Relaxed structures from a DFT study of these cases:
- the reaction Cu* + CO(g) → Cu(CO)* at a top Cu atom (originally bonded to 4 Cl) on CuCl2(001)
- the reaction Cu(CO)* + 2 Cl* → Cu vacancy + CuCl2(CO)(g) at a top Cu atom (originally bonded to 4 Cl) on CuCl2(001)
- the reaction Cu* + 2 Cl* → Cu vacancy + CuCl2(g) at a top Cu atom (originally bonded to 4 Cl) on CuCl2(001)
- the reaction Cu* + 2 Cl* + CO(g) → Cu vacancy + CuCl2(CO)(g) at a top Cu atom (originally bonded to 4 Cl) on CuCl2(001)
- a top Cu atom (originally bonded to 4 Cl) carrying 1 CO on CuCl2(001)
- the etch reaction CuCl2(s) + CO(g) → CuCl2(CO)(g) of bulk CuCl2 (C2/m)

They can include metastable forms and reference structures, such as a clean host or a free molecule. Learned potentials proposed many of the starting structures, and made any amorphous part.

A slab (60 Cl and 30 Cu atoms, net moment 30 μB), relaxed in r2SCAN+rVV10 with the first 30 atoms held:
90
Lattice="13.0369 0 0 -2.5868 12.7777 0 0 0 27.5" pbc="T T F"
Cl 9.778 0.508 6
Cl 6.129 1.36 6
Cl 2.48 2.212 6.001
Cl 11.868 3.064 6
Cl 8.219 3.916 6
Cl 4.57 4.767 6.001
Cl 0.921 5.619 6
Cl 10.309 6.471 6
Cl 6.66 7.323 6.001
Cl 3.011 8.175 6
Cl -0.638 9.027 6
Cl 8.75 9.879 6
Cl 5.101 10.73 6
Cl 1.452 11.582 6
Cl -2.197 12.434 6.001
Cu 4.473 0.582 7.36
Cu 0.824 1.434 7.36
Cu 10.212 2.286 7.36
Cu 6.563 3.138 7.36
Cu 2.914 3.989 7.36
Cu -0.735 4.841 7.36
Cu 8.653 5.693 7.36
Cu 5.004 6.545 7.36
Cu 1.355 7.397 7.36
Cu 10.743 8.249 7.36
Cu 7.094 9.1 7.36
Cu 3.445 9.952 7.36
Cu -0.204 10.804 7.36
Cu 9.184 11.656 7.36
Cu 5.535 12.508 7.36
Cl 12.205 0.655 8.718
Cl 8.556 1.507 8.718
Cl 4.907 2.359 8.718
Cl 1.258 3.211 8.719
Cl 10.646 4.063 8.718
Cl 6.997 4.915 8.718
Cl 3.348 5.767 8.718
Cl -0.301 6.619 8.718
Cl 9.087 7.471 8.718
Cl 5.438 8.322 8.718
Cl 1.789 9.174 8.718
Cl -1.859 10.026 8.718
Cl 7.528 10.878 8.718
Cl 3.879 11.73 8.718
Cl 0.231 12.581 8.718
Cl 4.874 0.25 11.755
Cl 1.224 1.101 11.751
Cl 10.613 1.953 11.754
Cl 6.963 2.806 11.752
Cl 3.317 3.656 11.753
Cl -0.333 4.51 11.752
Cl 9.057 5.36 11.754
Cl 5.404 6.213 11.75
Cl 1.757 7.064 11.755
Cl 11.143 7.917 11.756
Cl 7.496 8.769 11.751
Cl 3.845 9.619 11.751
Cl 0.197 10.471 11.753
Cl 9.584 11.324 11.753
Cl 5.934 12.177 11.752
Cu 12.606 0.324 13.111
Cu 8.955 1.176 13.111
Cu 5.31 2.027 13.113
Cu 1.66 2.876 13.111
Cu 11.048 3.732 13.112
Cu 7.397 4.584 13.111
Cu 3.75 5.434 13.11
Cu 0.1 6.285 13.111
Cu 9.488 7.137 13.113
Cu 5.839 7.99 13.109
Cu 2.191 8.843 13.111
Cu -1.459 9.697 13.112
Cu 7.926 10.546 13.109
Cu 4.279 11.397 13.111
Cu 0.63 12.249 13.112
Cl 7.303 0.395 14.474
Cl 3.652 1.25 14.471
Cl 0.005 2.099 14.472
Cl 9.391 2.953 14.47
Cl 5.743 3.804 14.473
Cl 2.094 4.655 14.469
Cl 11.481 5.509 14.473
Cl 7.832 6.361 14.472
Cl 4.184 7.211 14.47
Cl 0.535 8.063 14.47
Cl 9.922 8.916 14.47
Cl 6.275 9.766 14.471
Cl 2.623 10.619 14.471
Cl -1.025 11.471 14.474
Cl 8.363 12.323 14.469

A slab (1 C, 60 Cl, 30 Cu and 1 O atoms, net moment 28 μB), relaxed in r2SCAN+rVV10 with the first 30 atoms held:
92
Lattice="13.0369 0 0 -2.5868 12.7777 0 0 0 27.5" pbc="T T F"
Cl 9.778 0.508 6
Cl 6.129 1.36 6
Cl 2.48 2.212 6.001
Cl 11.868 3.064 6
Cl 8.219 3.916 6
Cl 4.57 4.767 6.001
Cl 0.921 5.619 6
Cl 10.309 6.471 6
Cl 6.66 7.323 6.001
Cl 3.011 8.175 6
Cl -0.638 9.027 6
Cl 8.75 9.879 6
Cl 5.101 10.73 6
Cl 1.452 11.582 6
Cl -2.197 12.434 6.001
Cu 4.473 0.582 7.36
Cu 0.824 1.434 7.36
Cu 10.212 2.286 7.36
Cu 6.563 3.138 7.36
Cu 2.914 3.989 7.36
Cu -0.735 4.841 7.36
Cu 8.653 5.693 7.36
Cu 5.004 6.545 7.36
Cu 1.355 7.397 7.36
Cu 10.743 8.249 7.36
Cu 7.094 9.1 7.36
Cu 3.445 9.952 7.36
Cu -0.204 10.804 7.36
Cu 9.184 11.656 7.36
Cu 5.535 12.508 7.36
Cl 12.206 0.656 8.72
Cl 8.556 1.508 8.718
Cl 4.905 2.359 8.718
Cl 1.258 3.21 8.72
Cl 10.645 4.064 8.718
Cl 6.996 4.914 8.717
Cl 3.344 5.767 8.714
Cl -0.301 6.618 8.718
Cl 9.088 7.471 8.717
Cl 5.449 8.313 8.726
Cl 1.79 9.173 8.719
Cl -1.86 10.028 8.718
Cl 7.527 10.882 8.714
Cl 3.88 11.729 8.718
Cl 0.23 12.582 8.719
Cl 4.864 0.252 11.74
Cl 1.202 1.122 11.714
Cl 10.59 1.983 11.727
Cl 6.96 2.79 11.737
Cl 3.287 3.674 11.741
Cl -0.368 4.527 11.729
Cl 8.964 5.435 11.732
Cl 1.758 7.057 11.746
Cl 11.162 7.925 11.737
Cl 0.192 10.484 11.741
Cl 9.564 11.35 11.741
Cl 5.944 12.176 11.746
Cl 5.402 6.088 11.801
Cl 7.618 8.798 11.801
Cl 3.851 9.617 11.767
Cu 9.3 7.329 12.949
Cu 7.176 4.73 12.951
Cu 12.602 0.344 13.075
Cu 8.904 1.222 13.062
Cu 5.332 1.997 13.12
Cu 1.64 2.881 13.075
Cu 10.991 3.775 13.074
Cu 3.759 5.431 13.106
Cu 0.045 6.33 13.063
Cu 2.226 8.825 13.11
Cu -1.425 9.677 13.12
Cu 7.936 10.54 13.105
Cu 4.304 11.368 13.109
Cu 0.66 12.228 13.12
Cl 7.284 0.405 14.449
Cl 2.103 4.634 14.436
Cl 11.472 5.514 14.449
Cl 0.525 8.079 14.45
Cl 8.388 12.32 14.436
Cl 3.652 1.244 14.464
Cl 0.017 2.091 14.451
Cl 9.384 2.961 14.451
Cl 5.748 3.787 14.47
Cl 7.812 6.376 14.502
Cl 9.942 8.915 14.471
Cl 2.641 10.607 14.48
Cl -1.019 11.474 14.463
Cl 4.064 7.131 14.558
Cl 6.331 9.902 14.557
Cu 6.125 7.759 15.284
C 6.187 7.707 17.137
O 6.201 7.691 18.265

A slab (58 Cl and 29 Cu atoms, net moment 29 μB), relaxed in r2SCAN+rVV10 with the first 30 atoms held:
87
Lattice="13.0369 0 0 -2.5868 12.7777 0 0 0 27.5" pbc="T T F"
Cl 9.778 0.508 6
Cl 6.129 1.36 6
Cl 2.48 2.212 6.001
Cl 11.868 3.064 6
Cl 8.219 3.916 6
Cl 4.57 4.767 6.001
Cl 0.921 5.619 6
Cl 10.309 6.471 6
Cl 6.66 7.323 6.001
Cl 3.011 8.175 6
Cl -0.638 9.027 6
Cl 8.75 9.879 6
Cl 5.101 10.73 6
Cl 1.452 11.582 6
Cl -2.197 12.434 6.001
Cu 4.473 0.582 7.36
Cu 0.824 1.434 7.36
Cu 10.212 2.286 7.36
Cu 6.563 3.138 7.36
Cu 2.914 3.989 7.36
Cu -0.735 4.841 7.36
Cu 8.653 5.693 7.36
Cu 5.004 6.545 7.36
Cu 1.355 7.397 7.36
Cu 10.743 8.249 7.36
Cu 7.094 9.1 7.36
Cu 3.445 9.952 7.36
Cu -0.204 10.804 7.36
Cu 9.184 11.656 7.36
Cu 5.535 12.508 7.36
Cl 12.197 0.664 8.71
Cl 8.561 1.5 8.72
Cl 4.905 2.36 8.718
Cl 1.256 3.214 8.716
Cl 10.636 4.069 8.717
Cl 6.995 4.914 8.718
Cl 3.348 5.769 8.718
Cl -0.301 6.617 8.715
Cl 9.08 7.479 8.719
Cl 5.445 8.319 8.726
Cl 1.792 9.173 8.719
Cl -1.861 10.028 8.711
Cl 7.532 10.873 8.726
Cl 3.887 11.726 8.725
Cl 0.23 12.582 8.717
Cl 9.706 11.372 11.61
Cl 4.89 0.214 11.742
Cl 1.255 1.153 11.72
Cl 7.057 2.602 11.675
Cl 11.252 7.914 11.653
Cl 0.204 10.51 11.732
Cl 10.564 1.965 11.765
Cl 3.296 3.717 11.784
Cl -0.403 4.518 11.761
Cl 8.781 5.608 11.796
Cl 5.376 6.229 11.817
Cl 1.709 7.064 11.791
Cl 3.789 9.636 11.821
Cl 6.014 12.032 11.875
Cl 7.27 8.822 12.07
Cu 6.853 4.73 12.498
Cu 9.174 7.701 12.498
Cu 7.9 10.755 12.856
Cu 5.299 2.034 13.036
Cu 12.656 0.323 13.052
Cu 8.911 1.204 13.13
Cu 1.633 2.919 13.109
Cu 0.04 6.29 13.144
Cu -1.404 9.671 13.082
Cu 4.162 11.42 13.114
Cu 0.642 12.241 13.121
Cu 11.018 3.732 13.151
Cu 3.66 5.554 13.167
Cu 2.32 8.696 13.306
Cl 5.746 3.908 14.273
Cl 9.763 8.976 14.25
Cl 3.673 1.272 14.441
Cl -0.025 2.075 14.446
Cl -1.059 11.476 14.443
Cl 8.343 12.292 14.378
Cl 7.287 0.374 14.493
Cl 9.346 2.972 14.473
Cl 1.996 4.668 14.488
Cl 11.399 5.524 14.466
Cl 0.407 8.113 14.473
Cl 2.578 10.639 14.532
Cl 3.927 7.275 14.554

A slab (58 Cl and 29 Cu atoms, net moment 29 μB), relaxed in r2SCAN+rVV10 with the first 30 atoms held:
87
Lattice="13.0369 0 0 -2.5868 12.7777 0 0 0 27.5" pbc="T T F"
Cl 9.778 0.508 6
Cl 6.129 1.36 6
Cl 2.48 2.212 6.001
Cl 11.868 3.064 6
Cl 8.219 3.916 6
Cl 4.57 4.767 6.001
Cl 0.921 5.619 6
Cl 10.309 6.471 6
Cl 6.66 7.323 6.001
Cl 3.011 8.175 6
Cl -0.638 9.027 6
Cl 8.75 9.879 6
Cl 5.101 10.73 6
Cl 1.452 11.582 6
Cl -2.197 12.434 6.001
Cu 4.473 0.582 7.36
Cu 0.824 1.434 7.36
Cu 10.212 2.286 7.36
Cu 6.563 3.138 7.36
Cu 2.914 3.989 7.36
Cu -0.735 4.841 7.36
Cu 8.653 5.693 7.36
Cu 5.004 6.545 7.36
Cu 1.355 7.397 7.36
Cu 10.743 8.249 7.36
Cu 7.094 9.1 7.36
Cu 3.445 9.952 7.36
Cu -0.204 10.804 7.36
Cu 9.184 11.656 7.36
Cu 5.535 12.508 7.36
Cl 12.198 0.665 8.712
Cl 8.556 1.504 8.722
Cl 4.91 2.354 8.718
Cl 1.248 3.216 8.712
Cl 10.643 4.066 8.717
Cl 6.993 4.915 8.716
Cl 3.346 5.765 8.719
Cl -0.298 6.62 8.722
Cl 9.086 7.474 8.716
Cl 5.443 8.319 8.72
Cl 1.793 9.171 8.724
Cl -1.854 10.024 8.718
Cl 7.53 10.881 8.719
Cl 3.883 11.727 8.724
Cl 0.232 12.58 8.723
Cl 3.301 3.5 11.619
Cl 9.743 11.376 11.621
Cl 1.216 1.115 11.698
Cl 10.543 2.014 11.733
Cl -0.402 4.576 11.731
Cl 8.932 5.467 11.732
Cl 4.903 0.235 11.795
Cl 6.929 2.845 11.778
Cl 1.831 7.046 11.821
Cl 11.103 7.951 11.776
Cl 3.824 9.646 11.836
Cl 0.223 10.454 11.795
Cl 5.977 12.114 11.823
Cl 5.299 6.246 11.878
Cl 7.448 8.874 11.877
Cu 3.55 5.423 12.778
Cu 7.909 10.75 12.781
Cu 1.644 2.88 13.049
Cu 7.186 4.78 13.029
Cu 9.258 7.316 13.028
Cu 12.61 0.345 13.051
Cu 8.905 1.24 13.107
Cu 5.256 2.093 13.11
Cu 10.964 3.807 13.088
Cu 0.033 6.333 13.107
Cu 2.103 8.941 13.093
Cu -1.526 9.737 13.11
Cu 4.172 11.473 13.093
Cu 0.615 12.269 13.125
Cl 2.116 4.727 14.338
Cl 8.307 12.295 14.34
Cl -0.018 2.125 14.411
Cl 7.284 0.414 14.482
Cl 3.608 1.282 14.466
Cl 9.361 2.987 14.472
Cl 5.639 3.872 14.459
Cl 11.448 5.54 14.472
Cl 7.775 6.413 14.49
Cl 0.524 8.084 14.483
Cl 9.841 9.011 14.458
Cl 2.621 10.629 14.539
Cl -1.057 11.513 14.466

A slab (58 Cl and 29 Cu atoms, net moment 27.8 μB), relaxed in r2SCAN+rVV10 with the first 30 atoms held:
87
Lattice="13.0369 0 0 -2.5868 12.7777 0 0 0 27.5" pbc="T T F"
Cl 9.778 0.508 6
Cl 6.129 1.36 6
Cl 2.48 2.212 6.001
Cl 11.868 3.064 6
Cl 8.219 3.916 6
Cl 4.57 4.767 6.001
Cl 0.921 5.619 6
Cl 10.309 6.471 6
Cl 6.66 7.323 6.001
Cl 3.011 8.175 6
Cl -0.638 9.027 6
Cl 8.75 9.879 6
Cl 5.101 10.73 6
Cl 1.452 11.582 6
Cl -2.197 12.434 6.001
Cu 4.473 0.582 7.36
Cu 0.824 1.434 7.36
Cu 10.212 2.286 7.36
Cu 6.563 3.138 7.36
Cu 2.914 3.989 7.36
Cu -0.735 4.841 7.36
Cu 8.653 5.693 7.36
Cu 5.004 6.545 7.36
Cu 1.355 7.397 7.36
Cu 10.743 8.249 7.36
Cu 7.094 9.1 7.36
Cu 3.445 9.952 7.36
Cu -0.204 10.804 7.36
Cu 9.184 11.656 7.36
Cu 5.535 12.508 7.36
Cl 12.194 0.665 8.71
Cl 8.549 1.511 8.713
Cl 4.909 2.356 8.722
Cl 1.261 3.208 8.722
Cl 10.643 4.065 8.715
Cl 6.998 4.913 8.719
Cl 3.347 5.767 8.714
Cl -0.302 6.618 8.717
Cl 9.083 7.475 8.719
Cl 5.449 8.319 8.727
Cl 1.794 9.174 8.719
Cl -1.854 10.021 8.713
Cl 7.535 10.874 8.739
Cl 3.875 11.733 8.715
Cl 0.231 12.58 8.72
Cl 9.836 11.291 11.582
Cl 5.775 12.258 11.599
Cl 1.293 1.125 11.746
Cl 10.518 2.016 11.688
Cl -0.348 4.502 11.749
Cl 1.729 7.075 11.735
Cl 4.891 0.244 11.797
Cl 6.951 2.814 11.789
Cl 3.325 3.693 11.79
Cl 8.998 5.413 11.756
Cl 5.391 6.082 11.806
Cl 11.145 7.89 11.775
Cl 3.88 9.611 11.824
Cl 0.216 10.466 11.806
Cu 7.801 11.701 12.173
Cu 8.813 1.337 13.032
Cu 7.221 4.756 13.043
Cu 12.756 0.224 13.126
Cu 1.652 2.886 13.114
Cu 11.029 3.738 13.107
Cu 3.76 5.46 13.125
Cu 0.073 6.311 13.083
Cu 4.143 11.433 13.079
Cu 5.299 2.047 13.159
Cu 9.526 7.097 13.19
Cu -1.421 9.644 13.167
Cu 0.648 12.222 13.163
Cu 2.356 8.69 13.253
Cl 8.342 12.28 14.284
Cl 7.325 0.364 14.449
Cl 0.002 2.077 14.448
Cl 3.664 1.227 14.514
Cl 9.408 2.958 14.488
Cl 5.747 3.793 14.528
Cl 2.115 4.658 14.453
Cl 11.49 5.497 14.474
Cl 7.814 6.41 14.474
Cl 4.031 7.172 14.451
Cl 0.52 8.054 14.479
Cl 9.93 8.906 14.472
Cl -1.047 11.484 14.498
Cl 2.659 10.575 14.552

A molecule (1 C, 2 Cl, 1 Cu and 1 O atoms, net moment 1 μB), relaxed in r2SCAN+rVV10:
5
pbc="F F F"
Cu 0.463 0.493 -0.209
Cl 1.337 1.338 1.5
Cl 0.42 0.534 -2.306
C -0.743 -0.791 0.342
O -1.478 -1.575 0.674

A slab (58 Cl and 29 Cu atoms, net moment 27 μB), relaxed in r2SCAN+rVV10 with the first 30 atoms held:
87
Lattice="13.0369 0 0 -2.5868 12.7777 0 0 0 27.5" pbc="T T F"
Cl 9.778 0.508 6
Cl 6.129 1.36 6
Cl 2.48 2.212 6.001
Cl 11.868 3.064 6
Cl 8.219 3.916 6
Cl 4.57 4.767 6.001
Cl 0.921 5.619 6
Cl 10.309 6.471 6
Cl 6.66 7.323 6.001
Cl 3.011 8.175 6
Cl -0.638 9.027 6
Cl 8.75 9.879 6
Cl 5.101 10.73 6
Cl 1.452 11.582 6
Cl -2.197 12.434 6.001
Cu 4.473 0.582 7.36
Cu 0.824 1.434 7.36
Cu 10.212 2.286 7.36
Cu 6.563 3.138 7.36
Cu 2.914 3.989 7.36
Cu -0.735 4.841 7.36
Cu 8.653 5.693 7.36
Cu 5.004 6.545 7.36
Cu 1.355 7.397 7.36
Cu 10.743 8.249 7.36
Cu 7.094 9.1 7.36
Cu 3.445 9.952 7.36
Cu -0.204 10.804 7.36
Cu 9.184 11.656 7.36
Cu 5.535 12.508 7.36
Cl 12.197 0.664 8.711
Cl 8.561 1.501 8.719
Cl 4.906 2.359 8.718
Cl 1.256 3.213 8.717
Cl 10.636 4.069 8.718
Cl 6.993 4.914 8.716
Cl 3.349 5.768 8.718
Cl -0.301 6.617 8.716
Cl 9.08 7.48 8.716
Cl 5.445 8.319 8.726
Cl 1.792 9.172 8.719
Cl -1.861 10.028 8.711
Cl 7.532 10.873 8.726
Cl 3.886 11.726 8.725
Cl 0.23 12.582 8.718
Cl 9.718 11.368 11.612
Cl 4.884 0.213 11.745
Cl 1.255 1.155 11.725
Cl 7.05 2.606 11.678
Cl 11.261 7.9 11.655
Cl 0.199 10.504 11.737
Cl 10.558 1.965 11.761
Cl 3.298 3.72 11.794
Cl -0.399 4.513 11.763
Cl 8.752 5.624 11.759
Cl 5.378 6.239 11.847
Cl 1.712 7.06 11.797
Cl 3.782 9.635 11.829
Cl 5.994 12.039 11.865
Cl 7.291 8.835 12.036
Cu 6.851 4.725 12.513
Cu 9.189 7.693 12.502
Cu 7.874 10.788 12.807
Cu 5.293 2.032 13.042
Cu 12.656 0.323 13.054
Cu 8.905 1.208 13.129
Cu 1.63 2.921 13.115
Cu 11.014 3.73 13.147
Cu 0.043 6.285 13.147
Cu -1.403 9.659 13.089
Cu 4.152 11.418 13.121
Cu 0.636 12.238 13.122
Cu 3.658 5.556 13.184
Cu 2.318 8.693 13.316
Cl 5.746 3.899 14.285
Cl 9.777 8.969 14.254
Cl 3.668 1.265 14.445
Cl -0.031 2.073 14.448
Cl -1.06 11.47 14.446
Cl 8.33 12.294 14.36
Cl 7.282 0.375 14.494
Cl 9.337 2.98 14.467
Cl 1.995 4.662 14.503
Cl 11.393 5.523 14.46
Cl 0.407 8.106 14.48
Cl 2.571 10.64 14.541
Cl 3.917 7.275 14.576

A slab (58 Cl and 29 Cu atoms, net moment 27 μB), relaxed in r2SCAN+rVV10 with the first 30 atoms held:
87
Lattice="13.0369 0 0 -2.5868 12.7777 0 0 0 27.5" pbc="T T F"
Cl 9.778 0.508 6
Cl 6.129 1.36 6
Cl 2.48 2.212 6.001
Cl 11.868 3.064 6
Cl 8.219 3.916 6
Cl 4.57 4.767 6.001
Cl 0.921 5.619 6
Cl 10.309 6.471 6
Cl 6.66 7.323 6.001
Cl 3.011 8.175 6
Cl -0.638 9.027 6
Cl 8.75 9.879 6
Cl 5.101 10.73 6
Cl 1.452 11.582 6
Cl -2.197 12.434 6.001
Cu 4.473 0.582 7.36
Cu 0.824 1.434 7.36
Cu 10.212 2.286 7.36
Cu 6.563 3.138 7.36
Cu 2.914 3.989 7.36
Cu -0.735 4.841 7.36
Cu 8.653 5.693 7.36
Cu 5.004 6.545 7.36
Cu 1.355 7.397 7.36
Cu 10.743 8.249 7.36
Cu 7.094 9.1 7.36
Cu 3.445 9.952 7.36
Cu -0.204 10.804 7.36
Cu 9.184 11.656 7.36
Cu 5.535 12.508 7.36
Cl 12.198 0.664 8.71
Cl 8.561 1.5 8.721
Cl 4.906 2.36 8.718
Cl 1.256 3.213 8.717
Cl 10.636 4.069 8.718
Cl 6.993 4.914 8.716
Cl 3.35 5.767 8.719
Cl -0.301 6.617 8.716
Cl 9.079 7.481 8.716
Cl 5.446 8.318 8.726
Cl 1.792 9.172 8.719
Cl -1.861 10.028 8.711
Cl 7.532 10.873 8.726
Cl 3.887 11.726 8.725
Cl 0.231 12.582 8.717
Cl 9.696 11.371 11.613
Cl 4.889 0.218 11.742
Cl 1.253 1.148 11.724
Cl 7.067 2.598 11.678
Cl 11.241 7.909 11.656
Cl 0.199 10.509 11.728
Cl 10.567 1.953 11.771
Cl 3.289 3.717 11.788
Cl -0.408 4.513 11.763
Cl 8.752 5.627 11.757
Cl 5.367 6.231 11.825
Cl 1.703 7.06 11.793
Cl 3.781 9.635 11.821
Cl 6.018 12.021 11.889
Cl 7.258 8.813 12.096
Cu 6.843 4.716 12.483
Cu 9.172 7.697 12.506
Cu 7.904 10.74 12.881
Cu 5.301 2.034 13.036
Cu 12.647 0.324 13.053
Cu 8.919 1.191 13.143
Cu 1.628 2.917 13.112
Cu 0.036 6.284 13.147
Cu -1.406 9.67 13.082
Cu 4.161 11.412 13.121
Cu 0.639 12.239 13.116
Cu 11.013 3.725 13.152
Cu 3.645 5.555 13.17
Cu 2.314 8.693 13.308
Cl 5.74 3.897 14.272
Cl 9.758 8.98 14.254
Cl 3.678 1.265 14.441
Cl -1.057 11.476 14.441
Cl 8.346 12.288 14.392
Cl 7.283 0.368 14.498
Cl -0.026 2.07 14.451
Cl 9.346 2.965 14.478
Cl 1.988 4.664 14.495
Cl 11.385 5.525 14.461
Cl 0.397 8.111 14.473
Cl 2.571 10.637 14.535
Cl 3.911 7.274 14.561

A slab (58 Cl and 29 Cu atoms, net moment 29 μB), relaxed in r2SCAN+rVV10 with the first 30 atoms held:
87
Lattice="13.0369 0 0 -2.5868 12.7777 0 0 0 27.5" pbc="T T F"
Cl 9.778 0.508 6
Cl 6.129 1.36 6
Cl 2.48 2.212 6.001
Cl 11.868 3.064 6
Cl 8.219 3.916 6
Cl 4.57 4.767 6.001
Cl 0.921 5.619 6
Cl 10.309 6.471 6
Cl 6.66 7.323 6.001
Cl 3.011 8.175 6
Cl -0.638 9.027 6
Cl 8.75 9.879 6
Cl 5.101 10.73 6
Cl 1.452 11.582 6
Cl -2.197 12.434 6.001
Cu 4.473 0.582 7.36
Cu 0.824 1.434 7.36
Cu 10.212 2.286 7.36
Cu 6.563 3.138 7.36
Cu 2.914 3.989 7.36
Cu -0.735 4.841 7.36
Cu 8.653 5.693 7.36
Cu 5.004 6.545 7.36
Cu 1.355 7.397 7.36
Cu 10.743 8.249 7.36
Cu 7.094 9.1 7.36
Cu 3.445 9.952 7.36
Cu -0.204 10.804 7.36
Cu 9.184 11.656 7.36
Cu 5.535 12.508 7.36
Cl 12.2 0.657 8.716
Cl 8.561 1.501 8.723
Cl 4.907 2.358 8.716
Cl 1.252 3.212 8.716
Cl 10.647 4.063 8.717
Cl 7 4.913 8.711
Cl 3.341 5.771 8.711
Cl -0.299 6.621 8.722
Cl 9.081 7.479 8.716
Cl 5.448 8.32 8.73
Cl 1.795 9.173 8.724
Cl -1.862 10.029 8.717
Cl 7.529 10.874 8.726
Cl 3.885 11.723 8.726
Cl 0.227 12.583 8.717
Cl 4.871 0.238 11.736
Cl 1.184 1.142 11.734
Cl 10.594 2.013 11.733
Cl 6.975 2.776 11.724
Cl 3.305 3.636 11.718
Cl 9.034 5.375 11.669
Cl 5.463 6.065 11.675
Cl 11.094 7.946 11.689
Cl 0.205 10.486 11.718
Cl 9.552 11.404 11.69
Cl -0.355 4.603 11.757
Cl 5.951 12.19 11.796
Cl 1.795 7.157 11.889
Cu 7.178 4.751 12.901
Cu 3.819 5.437 13.045
Cu -1.467 9.719 13.037
Cu 0.587 12.284 13.035
Cu 12.555 0.422 13.094
Cu 8.895 1.299 13.08
Cu 5.279 2.037 13.062
Cu 1.649 2.927 13.085
Cu 10.998 3.814 13.076
Cu 9.473 7.103 13.056
Cu 8.039 10.64 13.087
Cu 0.054 6.36 13.151
Cu 4.819 11.278 13.507
Cu 2.391 8.425 13.636
Cl 6.259 9.557 13.707
Cl 9.663 9.074 14.222
Cl 3.637 1.234 14.438
Cl 5.702 3.823 14.418
Cl 2.085 4.71 14.415
Cl 7.809 6.387 14.369
Cl 4.109 7.249 14.396
Cl 2.919 10.459 14.374
Cl -1.069 11.493 14.404
Cl 7.271 0.524 14.506
Cl -0.009 2.172 14.46
Cl 9.392 3.02 14.458
Cl 11.392 5.592 14.453
Cl 0.266 8.194 14.514
Cl 8.318 12.445 14.483

A slab (58 Cl and 29 Cu atoms, net moment 29 μB), relaxed in r2SCAN+rVV10 with the first 30 atoms held:
87
Lattice="13.0369 0 0 -2.5868 12.7777 0 0 0 27.5" pbc="T T F"
Cl 9.778 0.508 6
Cl 6.129 1.36 6
Cl 2.48 2.212 6.001
Cl 11.868 3.064 6
Cl 8.219 3.916 6
Cl 4.57 4.767 6.001
Cl 0.921 5.619 6
Cl 10.309 6.471 6
Cl 6.66 7.323 6.001
Cl 3.011 8.175 6
Cl -0.638 9.027 6
Cl 8.75 9.879 6
Cl 5.101 10.73 6
Cl 1.452 11.582 6
Cl -2.197 12.434 6.001
Cu 4.473 0.582 7.36
Cu 0.824 1.434 7.36
Cu 10.212 2.286 7.36
Cu 6.563 3.138 7.36
Cu 2.914 3.989 7.36
Cu -0.735 4.841 7.36
Cu 8.653 5.693 7.36
Cu 5.004 6.545 7.36
Cu 1.355 7.397 7.36
Cu 10.743 8.249 7.36
Cu 7.094 9.1 7.36
Cu 3.445 9.952 7.36
Cu -0.204 10.804 7.36
Cu 9.184 11.656 7.36
Cu 5.535 12.508 7.36
Cl 12.199 0.663 8.71
Cl 8.563 1.5 8.72
Cl 4.907 2.36 8.718
Cl 1.256 3.212 8.717
Cl 10.636 4.068 8.719
Cl 6.996 4.913 8.718
Cl 3.349 5.767 8.718
Cl -0.3 6.617 8.717
Cl 9.082 7.477 8.718
Cl 5.446 8.317 8.726
Cl 1.793 9.173 8.72
Cl -1.861 10.027 8.711
Cl 7.533 10.871 8.726
Cl 3.888 11.726 8.726
Cl 0.231 12.582 8.717
Cl 9.672 11.403 11.619
Cl 4.855 0.238 11.748
Cl 1.219 1.182 11.732
Cl 7.029 2.624 11.681
Cl 11.22 7.938 11.661
Cl 0.169 10.538 11.737
Cl 10.532 1.992 11.776
Cl 3.262 3.743 11.791
Cl -0.437 4.549 11.771
Cl 8.748 5.634 11.803
Cl 5.347 6.25 11.823
Cl 1.677 7.094 11.799
Cl 3.758 9.665 11.829
Cl 5.985 12.058 11.893
Cl 7.24 8.846 12.081
Cu 6.822 4.752 12.507
Cu 9.143 7.724 12.508
Cu 7.87 10.778 12.872
Cu 5.268 2.059 13.04
Cu 12.619 0.353 13.063
Cu 8.88 1.234 13.143
Cu 1.601 2.947 13.12
Cu -1.438 9.698 13.087
Cu 4.128 11.446 13.126
Cu 0.607 12.267 13.127
Cu 10.984 3.76 13.162
Cu 3.629 5.579 13.173
Cu 0.011 6.318 13.154
Cu 2.289 8.725 13.315
Cl 5.714 3.931 14.28
Cl 9.731 9.004 14.259
Cl 3.641 1.298 14.445
Cl -1.092 11.502 14.45
Cl 8.313 12.317 14.392
Cl 7.253 0.402 14.503
Cl -0.058 2.103 14.457
Cl 9.314 3.002 14.487
Cl 1.967 4.695 14.5
Cl 11.37 5.552 14.477
Cl 0.377 8.141 14.483
Cl 2.543 10.668 14.543
Cl 3.897 7.302 14.558
